Relaxed point defects in Sc7Ir8Cu15O30 (C2/m)

Each is one defect in a periodic cell, named by the atoms that it adds and removes. Nearby atoms may have rearranged, and its site needn't be the most stable one. Unless it was free, the lattice is the bulk crystal's, which may come from another functional.

One interstitial O atom (Cu30Ir16O61Sc14, charge -2), loosely relaxed in r2SCAN:
121
Lattice="0 9.4576 0 8.5267 4.7288 0.2219 2.9247 0 -18.0379" pbc="T T T"
Sc 2.95 3.145 -17.998
Sc 2.956 6.301 -17.999
O 9.409 7.91 -17.458
O 9.414 11.005 -17.458
O 9.434 4.729 -17.422
Cu 6.334 3.021 -17.153
Cu 6.333 6.456 -17.151
Cu 6.221 9.43 -17.073
O 3.114 1.541 -16.663
O 3.118 7.902 -16.66
O 2.88 4.723 -16.644
O 5.791 4.733 -16.188
Ir 9.556 6.334 -16.081
Ir 9.558 12.583 -16.078
Sc 9.365 9.46 -16.005
O 7.585 2.941 -15.74
O 7.586 6.521 -15.735
O 7.327 9.454 -15.584
Cu 4.224 1.613 -15.229
Cu 4.244 7.845 -15.238
Cu 4.022 4.721 -15.149
O 9.487 4.73 -14.765
Sc 7.126 4.73 -14.707
O 9.52 7.839 -14.657
O 9.518 11.08 -14.652
Ir 7.478 11.034 -14.25
Ir 7.482 7.884 -14.244
O 5.43 7.845 -13.852
O 5.423 11.071 -13.852
O 5.255 4.724 -13.699
Cu 2.236 3.018 -13.55
Cu 2.213 6.448 -13.524
Cu 10.589 4.728 -13.269
O 7.441 3.223 -13.001
O 7.44 6.232 -12.998
O 7.473 9.462 -12.823
Ir 5.449 3.145 -12.458
Ir 5.447 6.309 -12.462
Sc 5.42 9.458 -12.497
O 3.388 3.06 -12.126
O 3.387 6.392 -12.123
O 3.29 9.455 -12.069
Cu 8.695 6.215 -11.668
Cu 8.708 12.699 -11.682
Cu 8.79 9.475 -11.552
O 5.583 4.73 -11.129
O 5.408 7.891 -11.067
O 5.409 11.018 -11.061
Sc 3.538 4.726 -10.855
Ir 3.378 1.574 -10.718
Ir 3.378 7.878 -10.718
O 9.824 6.329 -10.222
O 10.004 9.459 -10.179
O 9.824 12.584 -10.224
Cu 6.773 4.737 -9.77
Cu 6.588 7.844 -9.672
Cu 6.583 11.054 -9.662
O 3.531 3.175 -9.376
O 3.535 6.28 -9.377
O 3.523 9.455 -9.382
Sc 9.998 4.727 -8.891
Sc 9.978 7.869 -8.808
Sc 9.98 11.045 -8.808
O 7.952 4.732 -8.39
O 7.904 7.917 -8.41
O 7.907 11 -8.408
Cu 4.822 3.052 -8.088
Cu 4.825 6.427 -8.091
Cu 4.713 9.439 -8.011
O 1.562 1.55 -7.66
O 1.562 7.906 -7.661
O 1.431 4.727 -7.629
Ir 8.034 6.319 -7.07
Ir 8.034 12.602 -7.071
Sc 7.907 9.457 -6.967
O 6 3.105 -6.679
O 6 6.361 -6.678
O 5.852 9.455 -6.59
Cu 2.735 1.58 -6.256
Cu 2.742 7.89 -6.264
Cu 2.591 4.726 -6.214
O 8.066 4.732 -5.745
O 8.037 7.818 -5.641
O 8.038 11.102 -5.644
Sc 5.965 4.733 -5.299
Ir 6.003 7.889 -5.263
Ir 6.002 11.03 -5.268
O 3.903 4.724 -4.929
O 3.964 7.884 -4.893
O 3.964 11.032 -4.892
Cu 0.763 3.013 -4.539
Cu 0.756 6.439 -4.533
Cu 9.24 4.73 -4.334
O 6.063 3.136 -3.916
O 6.062 6.323 -3.911
O 6.076 9.462 -3.895
Ir 4.012 6.296 -3.551
Ir 4.014 3.157 -3.547
Sc 3.974 9.458 -3.431
O 1.983 3.116 -3.189
O 1.984 6.327 -3.192
O 1.895 9.452 -3.157
Cu 7.392 9.462 -2.586
Cu 7.287 12.571 -2.559
Cu 7.276 6.33 -2.545
O 4.167 4.729 -2.219
O 4.022 7.8 -2.136
O 4.025 11.109 -2.132
Ir 1.975 1.578 -1.792
Sc 2.112 4.722 -1.771
Ir 1.974 7.866 -1.794
O 8.462 6.305 -1.171
O 8.579 9.454 -1.175
O 8.46 12.597 -1.173
Cu 5.316 4.736 -0.779
Cu 5.141 7.744 -0.663
Cu 5.143 11.166 -0.659
O 2.104 9.449 -0.461
O 2.1 3.11 -0.44
O 2.105 6.336 -0.441
Sc 0.043 9.449 0.002

One interstitial O atom (Cu30Ir16O61Sc14, charge -1, atomic moments summing to 1 μB), loosely relaxed in r2SCAN:
121
Lattice="0 9.4576 0 8.5267 4.7288 0.2219 2.9247 0 -18.0379" pbc="T T T"
Sc 2.948 3.144 -18.013
Sc 2.96 6.305 -18.017
O 9.405 7.909 -17.454
O 9.414 11.003 -17.454
O 9.445 4.729 -17.425
Cu 6.345 3.012 -17.147
Cu 6.322 6.421 -17.138
Cu 6.221 9.413 -17.058
O 3.104 1.546 -16.664
O 2.887 4.724 -16.655
O 3.106 7.899 -16.661
O 5.826 4.654 -16.245
Ir 9.549 6.331 -16.081
Ir 9.558 12.585 -16.084
Sc 9.377 9.453 -15.994
O 7.582 2.95 -15.743
O 7.569 6.505 -15.727
O 7.333 9.453 -15.591
Cu 4.217 1.586 -15.229
Cu 4.076 4.719 -15.206
Cu 4.228 7.865 -15.233
O 9.486 4.728 -14.764
Sc 7.182 4.727 -14.657
O 9.523 7.831 -14.653
O 9.518 11.084 -14.657
Ir 7.475 11.031 -14.259
Ir 7.483 7.888 -14.248
O 5.434 7.86 -13.861
O 5.427 11.058 -13.861
O 5.278 4.739 -13.741
Cu 2.224 2.997 -13.533
Cu 2.204 6.462 -13.52
Cu 10.592 4.726 -13.269
O 7.453 3.217 -13.007
O 7.45 6.241 -12.997
O 7.472 9.47 -12.845
Ir 5.451 3.154 -12.483
Ir 5.449 6.312 -12.478
Sc 5.406 9.458 -12.472
O 3.398 3.073 -12.134
O 3.393 6.39 -12.133
O 3.29 9.458 -12.077
Cu 8.696 6.224 -11.654
Cu 8.713 12.693 -11.677
Cu 8.787 9.483 -11.567
O 5.578 4.733 -11.15
O 5.412 7.877 -11.073
O 5.416 11.046 -11.077
Sc 3.53 4.733 -10.84
Ir 3.38 1.582 -10.727
Ir 3.376 7.879 -10.724
O 9.832 6.327 -10.215
O 9.993 9.462 -10.183
O 9.828 12.591 -10.22
Cu 6.764 4.745 -9.777
Cu 6.583 7.825 -9.669
Cu 6.582 11.079 -9.67
O 3.522 3.175 -9.381
O 3.522 6.288 -9.379
O 3.515 9.46 -9.39
Sc 9.986 4.729 -8.873
Sc 9.966 7.874 -8.803
Sc 9.965 11.047 -8.802
O 7.937 4.736 -8.386
O 7.893 7.915 -8.403
O 7.894 11.004 -8.403
Cu 4.81 3.046 -8.093
Cu 4.81 6.434 -8.091
Cu 4.705 9.442 -8.013
O 1.551 1.557 -7.652
O 1.55 7.906 -7.653
O 1.428 4.73 -7.622
Ir 8.025 6.322 -7.062
Ir 8.024 12.604 -7.066
Sc 7.899 9.458 -6.959
O 5.985 3.1 -6.681
O 5.986 6.368 -6.677
O 5.842 9.456 -6.585
Cu 2.73 7.885 -6.257
Cu 2.721 1.592 -6.247
Cu 2.597 4.721 -6.207
O 8.075 4.733 -5.732
O 8.03 7.819 -5.629
O 8.027 11.105 -5.638
Sc 5.976 4.734 -5.319
Ir 5.995 7.887 -5.258
Ir 5.994 11.034 -5.265
O 3.906 4.72 -4.909
O 3.953 7.872 -4.888
O 3.953 11.042 -4.886
Cu 0.75 3.001 -4.52
Cu 0.739 6.457 -4.522
Cu 9.261 4.735 -4.323
O 6.052 3.144 -3.916
O 6.053 6.315 -3.911
O 6.082 9.464 -3.891
Ir 4.011 3.154 -3.531
Ir 4.009 6.296 -3.538
Sc 3.994 9.454 -3.462
O 1.977 3.097 -3.173
O 1.975 6.349 -3.185
O 1.909 9.458 -3.129
Cu 7.278 6.321 -2.554
Cu 7.395 9.46 -2.586
Cu 7.287 12.582 -2.568
O 4.173 4.728 -2.204
O 4.023 7.81 -2.125
O 4.03 11.094 -2.115
Ir 1.984 1.575 -1.768
Sc 2.109 4.73 -1.807
Ir 1.979 7.869 -1.777
O 8.463 6.306 -1.174
O 8.58 9.453 -1.178
O 8.458 12.6 -1.177
Cu 5.363 4.738 -0.807
Cu 5.157 7.746 -0.671
Cu 5.179 11.141 -0.679
O 2.109 3.129 -0.429
O 2.107 6.323 -0.434
O 2.118 9.447 -0.436
Sc 0.054 9.452 -0.011

One interstitial Cu atom (Cu31Ir16O60Sc14, charge +1), loosely relaxed in r2SCAN:
121
Lattice="0 9.4576 0 8.5267 4.7288 0.2219 2.9247 0 -18.0379" pbc="T T T"
Sc 2.949 9.459 -17.996
O 9.404 4.73 -17.425
O 9.366 7.916 -17.45
O 9.369 11.002 -17.447
Cu 6.387 2.881 -17.167
Cu 6.387 6.58 -17.165
Cu 6.2 9.44 -17.052
Cu 4.98 4.73 -16.916
O 3.061 1.609 -16.66
O 3.059 7.856 -16.659
O 2.921 4.733 -16.636
Ir 9.52 6.321 -16.093
Ir 9.517 12.599 -16.092
Sc 9.363 9.458 -15.98
O 7.499 3.074 -15.714
O 7.502 6.388 -15.712
O 7.323 9.456 -15.612
Cu 4.228 7.831 -15.259
Cu 4.217 1.651 -15.249
Cu 3.795 4.73 -14.935
O 9.533 4.731 -14.759
O 9.524 7.817 -14.668
O 9.521 11.101 -14.668
Sc 7.391 4.732 -14.356
Ir 7.481 7.887 -14.279
Ir 7.478 11.033 -14.284
O 5.328 4.726 -13.869
O 5.447 7.87 -13.897
O 5.444 11.05 -13.894
Cu 2.243 3.018 -13.555
Cu 2.233 6.439 -13.547
Cu 10.667 4.728 -13.295
O 7.518 3.153 -12.95
O 7.516 6.305 -12.948
O 7.524 9.463 -12.912
Ir 5.478 3.152 -12.53
Ir 5.477 6.306 -12.534
Sc 5.431 9.46 -12.467
O 3.443 3.093 -12.177
O 3.443 6.361 -12.18
O 3.343 9.454 -12.111
Cu 8.741 6.304 -11.596
Cu 8.821 9.477 -11.601
Cu 8.751 12.6 -11.603
O 5.602 4.732 -11.205
O 5.472 7.83 -11.125
O 5.475 11.082 -11.121
Ir 3.427 1.58 -10.761
Sc 3.548 4.73 -10.824
Ir 3.426 7.869 -10.761
O 9.9 6.308 -10.194
O 10.008 9.462 -10.197
O 9.9 12.605 -10.192
Cu 6.759 4.745 -9.794
Cu 6.624 7.765 -9.702
Cu 6.63 11.127 -9.701
O 3.529 3.16 -9.409
O 3.534 6.294 -9.405
O 3.522 9.452 -9.428
Sc 9.986 4.729 -8.811
Sc 9.973 7.879 -8.799
Sc 9.978 11.037 -8.794
O 7.925 4.734 -8.393
O 7.899 7.903 -8.407
O 7.904 11.014 -8.405
Cu 4.8 3.017 -8.11
Cu 4.802 6.445 -8.103
Cu 4.692 9.438 -8.023
O 1.536 1.571 -7.639
O 1.43 4.726 -7.621
O 1.535 7.889 -7.638
Ir 8.012 6.32 -7.059
Ir 8.01 12.603 -7.062
Sc 7.891 9.457 -6.97
O 5.965 3.083 -6.695
O 5.968 6.378 -6.687
O 5.833 9.457 -6.591
Cu 2.692 1.621 -6.234
Cu 2.607 4.713 -6.207
Cu 2.705 7.839 -6.248
O 8.087 4.732 -5.715
O 8.007 7.82 -5.632
O 8.004 11.101 -5.638
Sc 5.998 4.726 -5.365
Ir 5.977 7.883 -5.263
Ir 5.973 11.036 -5.269
O 3.91 4.722 -4.895
O 3.93 7.851 -4.893
O 3.927 11.061 -4.888
Cu 9.253 4.728 -4.279
Cu 9.242 7.69 -4.299
Cu 9.229 11.219 -4.293
O 6.016 3.155 -3.922
O 6.016 6.3 -3.924
O 6.082 9.464 -3.891
Ir 3.987 3.153 -3.527
Ir 3.986 6.298 -3.534
Sc 4.015 9.453 -3.523
O 1.942 3.052 -3.169
O 1.942 6.397 -3.177
O 1.903 9.455 -3.07
Cu 7.25 6.289 -2.575
Cu 7.387 9.47 -2.594
Cu 7.255 12.615 -2.578
O 4.154 4.73 -2.193
O 3.991 7.833 -2.126
O 3.991 11.072 -2.121
Sc 2.096 4.729 -1.93
Ir 1.961 1.569 -1.733
Ir 1.961 7.879 -1.737
O 8.423 6.269 -1.176
O 8.571 9.461 -1.186
O 8.424 12.647 -1.175
Cu 5.328 4.736 -0.801
Cu 5.174 7.794 -0.723
Cu 5.175 11.106 -0.721
O 2.11 3.182 -0.379
O 2.112 6.275 -0.379
O 2.082 9.451 -0.393
Sc 8.478 7.849 0.151
Sc 8.481 11.071 0.156

One interstitial Sc atom (Cu30Ir16O60Sc15, charge +3), loosely relaxed in r2SCAN:
121
Lattice="0 9.4576 0 8.5267 4.7288 0.2219 2.9247 0 -18.0379" pbc="T T T"
O 9.485 4.736 -17.401
O 9.421 7.842 -17.435
O 9.421 11.075 -17.436
Cu 6.334 3.06 -17.126
Cu 6.342 6.387 -17.134
Cu 6.159 9.438 -17.022
O 3.096 1.478 -16.669
O 2.902 4.729 -16.684
O 3.092 7.974 -16.676
Ir 9.52 6.315 -16.063
Ir 9.515 12.606 -16.069
Sc 9.357 9.458 -16.046
O 7.505 3.117 -15.699
O 7.508 6.344 -15.699
O 7.316 9.454 -15.622
Cu 4.52 2.102 -15.507
Cu 4.522 7.336 -15.518
Cu 4.037 4.737 -15.262
Sc 2.988 9.446 -15.212
O 9.48 7.842 -14.67
O 9.484 11.08 -14.676
O 9.494 4.73 -14.648
Sc 7.321 4.733 -14.261
Ir 7.444 7.887 -14.287
Ir 7.448 11.028 -14.29
O 5.388 7.867 -13.951
O 5.288 4.727 -13.934
O 5.398 11.052 -13.947
Cu 10.705 7.733 -13.325
Cu 10.702 11.188 -13.324
O 7.48 3.117 -12.921
O 7.478 6.339 -12.918
O 7.481 9.458 -12.931
Cu 10.129 4.718 -12.747
Ir 5.428 3.152 -12.561
Ir 5.427 6.306 -12.564
Sc 5.415 9.458 -12.436
O 3.402 3.096 -12.206
O 3.401 6.364 -12.209
O 3.292 9.457 -12.153
Cu 8.764 9.454 -11.594
Cu 8.664 6.372 -11.523
Cu 8.665 12.53 -11.523
O 5.55 4.731 -11.241
O 5.447 7.809 -11.156
O 5.448 11.105 -11.154
Ir 3.399 1.584 -10.781
Sc 3.491 4.733 -10.819
Ir 3.397 7.874 -10.781
O 9.882 6.301 -10.175
O 9.963 9.463 -10.202
O 9.882 12.619 -10.175
Cu 6.685 4.734 -9.798
Cu 6.61 7.755 -9.731
Cu 6.6 11.154 -9.722
O 3.501 3.157 -9.428
O 3.504 6.306 -9.425
O 3.472 9.457 -9.45
Sc 9.943 7.887 -8.77
Sc 9.943 11.036 -8.767
Sc 9.937 4.733 -8.738
O 7.87 4.734 -8.414
O 7.866 7.907 -8.419
O 7.866 11.017 -8.418
Cu 4.777 3.015 -8.126
Cu 4.781 6.463 -8.125
Cu 4.631 9.46 -8.031
O 1.521 1.588 -7.618
O 1.407 4.731 -7.614
O 1.519 7.878 -7.616
Ir 7.99 6.319 -7.073
Ir 7.987 12.607 -7.073
Sc 7.849 9.462 -6.963
O 5.946 3.077 -6.718
O 5.949 6.388 -6.715
O 5.794 9.458 -6.615
Cu 2.676 1.638 -6.214
Cu 2.6 4.72 -6.205
Cu 2.678 7.827 -6.217
O 8.087 4.735 -5.728
O 8.002 7.814 -5.645
O 8.001 11.111 -5.646
Sc 5.988 4.73 -5.406
Ir 5.964 7.889 -5.288
Ir 5.965 11.031 -5.291
O 3.908 4.724 -4.889
O 3.924 7.848 -4.883
O 3.925 11.066 -4.88
Cu 0.771 9.464 -4.542
Cu 9.251 7.701 -4.309
Cu 9.231 11.213 -4.292
O 6.012 3.158 -3.964
O 6.01 6.301 -3.963
O 6.1 9.461 -3.91
Ir 4 3.157 -3.521
Ir 3.999 6.296 -3.527
Sc 4.04 9.454 -3.525
O 1.956 3.057 -3.167
O 1.953 6.39 -3.166
O 1.923 9.454 -3.071
Cu 7.269 6.355 -2.658
Cu 7.28 12.563 -2.668
Cu 7.442 9.448 -2.648
O 4.219 4.731 -2.186
O 4.017 7.835 -2.101
O 4.018 11.072 -2.1
Sc 2.17 4.724 -1.908
Ir 1.991 1.584 -1.739
Ir 1.99 7.864 -1.739
O 8.437 6.393 -1.263
O 8.438 12.517 -1.267
O 8.591 9.452 -1.194
Cu 5.397 4.752 -0.792
Cu 5.212 7.72 -0.711
Cu 5.21 11.19 -0.711
O 2.134 3.18 -0.386
O 2.135 6.269 -0.387
O 2.099 9.452 -0.392
Sc 0.062 3.166 -0.07
Sc 8.559 4.726 -0.143
Sc 0.06 6.285 -0.076

One interstitial Sc atom (Cu30Ir16O60Sc15, charge +2, atomic moments summing to 0.8 μB), loosely relaxed in r2SCAN:
121
Lattice="0 9.4576 0 8.5267 4.7288 0.2219 2.9247 0 -18.0379" pbc="T T T"
O 9.419 7.875 -17.47
O 9.422 11.01 -17.498
O 9.485 4.741 -17.401
Cu 6.305 3.054 -17.102
Cu 6.338 6.389 -17.133
Cu 6.16 9.441 -17.027
O 3.1 1.48 -16.676
O 2.91 4.729 -16.679
O 3.124 7.978 -16.696
Ir 9.52 6.333 -16.069
Sc 9.347 9.467 -16.071
Ir 9.525 12.593 -16.084
O 7.482 3.115 -15.69
O 7.494 6.35 -15.696
O 7.314 9.457 -15.618
Cu 4.517 2.094 -15.504
Cu 4.551 7.38 -15.541
Cu 4.069 4.73 -15.274
Sc 2.934 9.439 -15.219
O 9.475 7.863 -14.676
O 9.479 11.071 -14.681
O 9.483 4.756 -14.608
Sc 7.346 4.73 -14.272
Ir 7.439 7.887 -14.282
Ir 7.443 11.032 -14.284
O 5.302 4.729 -13.923
O 5.383 7.861 -13.942
O 5.391 11.051 -13.936
Cu 10.69 7.728 -13.319
Cu 10.688 11.201 -13.321
O 7.469 3.119 -12.912
O 7.463 6.341 -12.909
O 7.491 9.458 -12.925
Cu 10.152 4.764 -12.721
Ir 5.422 3.15 -12.554
Ir 5.421 6.308 -12.555
Sc 5.429 9.455 -12.454
O 3.39 3.09 -12.194
O 3.387 6.372 -12.199
O 3.318 9.454 -12.111
Cu 8.772 9.453 -11.595
Cu 8.659 6.378 -11.521
Cu 8.668 12.54 -11.529
O 5.55 4.731 -11.23
O 5.44 7.817 -11.143
O 5.44 11.095 -11.145
Ir 3.398 1.587 -10.761
Sc 3.491 4.735 -10.835
Ir 3.397 7.869 -10.761
O 9.872 6.306 -10.165
O 9.962 9.463 -10.195
O 9.873 12.617 -10.167
Cu 6.688 4.736 -9.793
Cu 6.607 7.759 -9.723
Cu 6.6 11.147 -9.721
O 3.5 3.174 -9.416
O 3.503 6.287 -9.41
O 3.479 9.456 -9.43
Sc 9.943 4.734 -8.752
Sc 9.949 7.889 -8.774
Sc 9.95 11.037 -8.774
O 7.876 4.732 -8.41
O 7.869 7.906 -8.414
O 7.869 11.016 -8.417
Cu 4.779 3.023 -8.122
Cu 4.785 6.445 -8.12
Cu 4.649 9.456 -8.027
O 1.522 1.586 -7.619
O 1.406 4.732 -7.611
O 1.518 7.881 -7.619
Ir 7.993 6.317 -7.071
Ir 7.989 12.605 -7.072
Sc 7.855 9.462 -6.967
O 5.948 3.077 -6.714
O 5.954 6.383 -6.711
O 5.803 9.456 -6.61
Cu 2.677 1.634 -6.218
Cu 2.599 4.722 -6.206
Cu 2.677 7.829 -6.221
O 8.085 4.732 -5.728
O 8.003 7.816 -5.646
O 8.004 11.107 -5.646
Sc 5.987 4.728 -5.398
Ir 5.966 7.886 -5.286
Ir 5.968 11.029 -5.289
O 3.91 4.725 -4.897
O 3.927 7.845 -4.89
O 3.928 11.063 -4.887
Cu 0.771 9.459 -4.547
Cu 9.252 7.711 -4.313
Cu 9.237 11.205 -4.297
O 6.016 3.155 -3.963
O 6.015 6.299 -3.962
O 6.098 9.459 -3.909
Ir 3.999 3.157 -3.53
Ir 4 6.294 -3.532
Sc 4.034 9.45 -3.528
O 1.957 3.066 -3.176
O 1.957 6.38 -3.173
O 1.921 9.452 -3.085
Cu 7.267 6.362 -2.65
Cu 7.282 12.555 -2.664
Cu 7.433 9.445 -2.635
O 4.217 4.728 -2.189
O 4.014 7.832 -2.119
O 4.008 11.069 -2.127
Sc 2.163 4.722 -1.891
Ir 1.987 1.583 -1.75
Ir 1.988 7.864 -1.75
O 8.437 6.392 -1.259
O 8.441 12.519 -1.265
O 8.601 9.45 -1.196
Cu 5.389 4.746 -0.784
Cu 5.223 11.138 -0.762
Cu 5.218 7.741 -0.74
O 2.132 3.173 -0.395
O 2.137 6.272 -0.396
O 2.104 9.453 -0.408
Sc 0.053 3.165 -0.054
Sc 8.558 4.724 -0.126
Sc 0.047 6.286 -0.061

One interstitial Ir atom (Cu30Ir17O60Sc14, charge +3), loosely relaxed in r2SCAN:
121
Lattice="0 9.4576 0 8.5267 4.7288 0.2219 2.9247 0 -18.0379" pbc="T T T"
O 9.433 7.773 -17.529
O 9.436 11.156 -17.528
O 9.436 4.736 -17.425
Cu 6.332 3.026 -17.131
Cu 6.329 6.409 -17.13
Cu 6.17 9.442 -16.992
O 3.034 1.571 -16.681
O 2.868 4.728 -16.74
O 3.038 7.892 -16.68
Sc 9.224 9.465 -16.448
Ir 9.513 6.297 -16.08
Ir 9.517 12.632 -16.078
O 7.477 3.102 -15.695
O 7.475 6.351 -15.695
O 7.345 9.449 -15.579
Cu 4.228 1.543 -15.308
Cu 4.23 7.897 -15.307
Cu 3.952 4.717 -15.245
O 9.505 4.736 -14.709
O 9.461 7.65 -14.536
O 9.48 11.311 -14.515
Sc 7.357 4.725 -14.345
Ir 7.428 7.853 -14.257
Ir 7.44 11.056 -14.262
Ir 10.185 9.479 -14.008
O 5.279 4.714 -13.937
O 5.397 7.895 -13.897
O 5.41 11.006 -13.912
Cu 10.638 4.737 -13.261
Cu 2.176 6.929 -13.327
Cu 10.684 7.283 -13.141
O 7.456 3.16 -12.915
O 7.457 6.287 -12.918
O 7.446 9.455 -12.892
Ir 5.416 3.141 -12.561
Ir 5.421 6.292 -12.559
Sc 5.397 9.457 -12.429
O 3.409 3.058 -12.136
O 3.425 6.37 -12.128
O 3.308 9.459 -12.083
Cu 8.825 9.483 -11.661
Cu 8.671 6.269 -11.541
Cu 8.675 12.629 -11.541
O 5.541 4.715 -11.242
O 5.43 7.792 -11.129
O 5.427 11.111 -11.119
Sc 3.5 4.713 -10.779
Ir 3.387 1.576 -10.722
Ir 3.39 7.872 -10.732
O 9.857 6.287 -10.162
O 9.963 9.46 -10.208
O 9.861 12.625 -10.159
Cu 6.687 4.714 -9.807
Cu 6.578 7.722 -9.704
Cu 6.587 11.188 -9.704
O 3.481 3.153 -9.376
O 3.492 6.295 -9.391
O 3.447 9.448 -9.391
Sc 9.909 7.881 -8.781
Sc 9.924 11.033 -8.78
Sc 9.911 4.729 -8.726
O 7.843 4.729 -8.396
O 7.838 7.907 -8.405
O 7.85 11.02 -8.404
Cu 4.754 3.015 -8.073
Cu 4.764 6.451 -8.087
Cu 4.588 9.44 -7.961
O 1.507 1.594 -7.615
O 1.386 4.73 -7.618
O 1.505 7.865 -7.611
Ir 7.978 6.319 -7.062
Ir 7.978 12.604 -7.058
Sc 7.844 9.463 -6.957
O 5.944 3.091 -6.687
O 5.946 6.373 -6.691
O 5.784 9.459 -6.582
Cu 2.678 1.636 -6.225
Cu 2.59 4.741 -6.22
Cu 2.68 7.828 -6.224
O 8.079 4.736 -5.725
O 8.004 7.811 -5.638
O 7.996 11.113 -5.632
Sc 5.98 4.735 -5.342
Ir 5.973 7.885 -5.272
Ir 5.967 11.035 -5.271
O 3.902 4.735 -4.922
O 3.934 7.871 -4.896
O 3.928 11.051 -4.894
Cu 0.75 0.009 -4.529
Cu 9.25 7.691 -4.307
Cu 9.227 11.223 -4.284
O 6.042 3.149 -3.933
O 6.039 6.315 -3.929
O 6.096 9.459 -3.906
Ir 4.005 3.159 -3.556
Ir 4.002 6.307 -3.555
Sc 4.02 9.461 -3.502
O 1.971 3.06 -3.19
O 1.966 6.394 -3.187
O 1.917 9.456 -3.083
Cu 7.455 9.451 -2.658
Cu 7.286 6.32 -2.593
Cu 7.29 12.583 -2.598
O 4.21 4.735 -2.238
O 4.022 7.821 -2.139
O 4.028 11.102 -2.141
Sc 2.154 4.726 -1.902
Ir 2.001 1.582 -1.751
Ir 1.997 7.874 -1.75
O 8.47 6.296 -1.208
O 8.603 9.457 -1.215
O 8.465 12.62 -1.207
Cu 5.39 4.751 -0.841
Cu 5.212 7.638 -0.768
Cu 5.215 11.293 -0.769
O 2.165 3.183 -0.417
O 2.167 6.269 -0.419
O 2.136 9.456 -0.404
Sc 0.114 3.133 -0.069
Sc 0.118 6.327 -0.069
Sc 0.07 9.458 -0.066

One interstitial Ir atom (Cu30Ir17O60Sc14, charge +1, atomic moments summing to 2 μB), loosely relaxed in r2SCAN:
121
Lattice="0 9.4576 0 8.5267 4.7288 0.2219 2.9247 0 -18.0379" pbc="T T T"
O 9.349 7.959 -17.471
O 9.369 4.795 -17.424
O 9.38 11.066 -17.448
Cu 6.289 6.415 -17.117
Cu 6.137 3.003 -16.972
Cu 5.937 9.667 -16.817
O 2.927 1.697 -16.728
O 2.903 4.755 -16.687
O 3.051 7.887 -16.645
Ir 9.458 6.387 -16.102
Ir 9.506 12.651 -16.105
Sc 9.353 9.493 -16.023
O 7.482 3.129 -15.684
O 7.429 6.39 -15.678
O 7.305 9.521 -15.574
Cu 4.445 6.867 -15.468
Ir 4.263 1.866 -15.296
Cu 4.064 4.526 -15.229
Cu 3.793 9.027 -15.218
O 9.543 4.801 -14.758
O 9.52 7.881 -14.66
O 9.593 11.141 -14.704
Sc 7.456 4.742 -14.302
Ir 7.477 7.92 -14.275
Ir 7.56 11.079 -14.243
O 5.432 7.769 -14.008
O 5.388 4.719 -13.89
O 5.576 11.131 -13.842
Cu 2.368 2.949 -13.651
Cu 2.309 6.506 -13.593
Cu 10.682 4.854 -13.268
O 7.574 3.191 -12.888
O 7.549 6.349 -12.935
O 7.565 9.489 -12.896
Sc 5.46 9.37 -12.565
Ir 5.529 3.179 -12.481
Ir 5.502 6.308 -12.539
O 3.486 3.096 -12.186
O 3.473 6.385 -12.194
O 3.382 9.49 -12.094
Cu 8.769 6.355 -11.575
Cu 8.808 9.488 -11.541
Cu 8.791 12.634 -11.543
O 5.603 4.777 -11.172
O 5.492 11.039 -11.158
O 5.513 7.839 -11.141
Ir 3.457 1.603 -10.76
Sc 3.542 4.749 -10.829
Ir 3.465 7.894 -10.763
O 9.925 6.345 -10.172
O 10.025 9.491 -10.175
O 9.957 12.646 -10.16
Cu 6.757 4.801 -9.765
Cu 6.663 7.794 -9.709
Cu 6.654 11.094 -9.735
O 3.552 3.194 -9.407
O 3.562 6.315 -9.411
O 3.537 9.474 -9.429
Sc 1.477 0.04 -8.996
Sc 1.471 3.182 -8.995
Sc 1.479 6.343 -8.988
O 7.946 4.765 -8.393
O 7.921 7.939 -8.398
O 7.925 11.043 -8.419
Cu 4.838 3.069 -8.124
Cu 4.848 6.46 -8.122
Cu 4.708 9.485 -8.03
O 1.569 1.609 -7.621
O 1.446 4.764 -7.608
O 1.57 7.919 -7.618
Ir 8.039 6.351 -7.056
Ir 8.038 12.632 -7.066
Sc 7.902 9.501 -6.958
O 6 3.127 -6.711
O 6.001 6.411 -6.696
O 5.849 9.503 -6.602
Cu 2.718 1.642 -6.217
Cu 2.623 4.765 -6.201
Cu 2.729 7.905 -6.22
O 8.107 4.757 -5.717
O 8.028 7.85 -5.638
O 8.032 11.145 -5.63
Sc 6.01 4.761 -5.372
Ir 5.989 7.926 -5.278
Ir 5.99 11.08 -5.279
O 3.93 4.771 -4.902
O 3.953 7.93 -4.871
O 3.953 11.091 -4.878
Cu 0.734 0.04 -4.49
Cu 0.734 3.006 -4.519
Cu 9.238 11.28 -4.26
O 6.028 3.194 -3.932
O 6.014 6.342 -3.946
O 6.065 9.508 -3.912
Ir 3.999 3.199 -3.533
Ir 3.989 6.352 -3.539
Sc 4 9.519 -3.468
O 1.958 3.115 -3.164
O 1.954 6.454 -3.141
O 1.9 9.511 -3.046
Cu 7.241 6.327 -2.596
Cu 7.395 9.543 -2.648
Cu 7.267 12.643 -2.591
O 4.166 4.779 -2.217
O 3.988 7.871 -2.119
O 3.991 11.148 -2.092
Sc 2.128 4.774 -1.869
Ir 1.956 1.642 -1.718
Ir 1.967 7.93 -1.706
O 8.415 6.327 -1.203
O 8.568 9.533 -1.239
O 8.424 12.66 -1.182
Cu 5.329 4.808 -0.822
Cu 5.187 7.77 -0.75
Cu 5.187 11.216 -0.71
O 2.077 3.238 -0.38
O 2.099 6.316 -0.387
O 2.044 9.536 -0.356
Sc 8.506 7.958 0.1
Sc 8.499 4.76 0.164
Sc 8.53 11.07 0.17
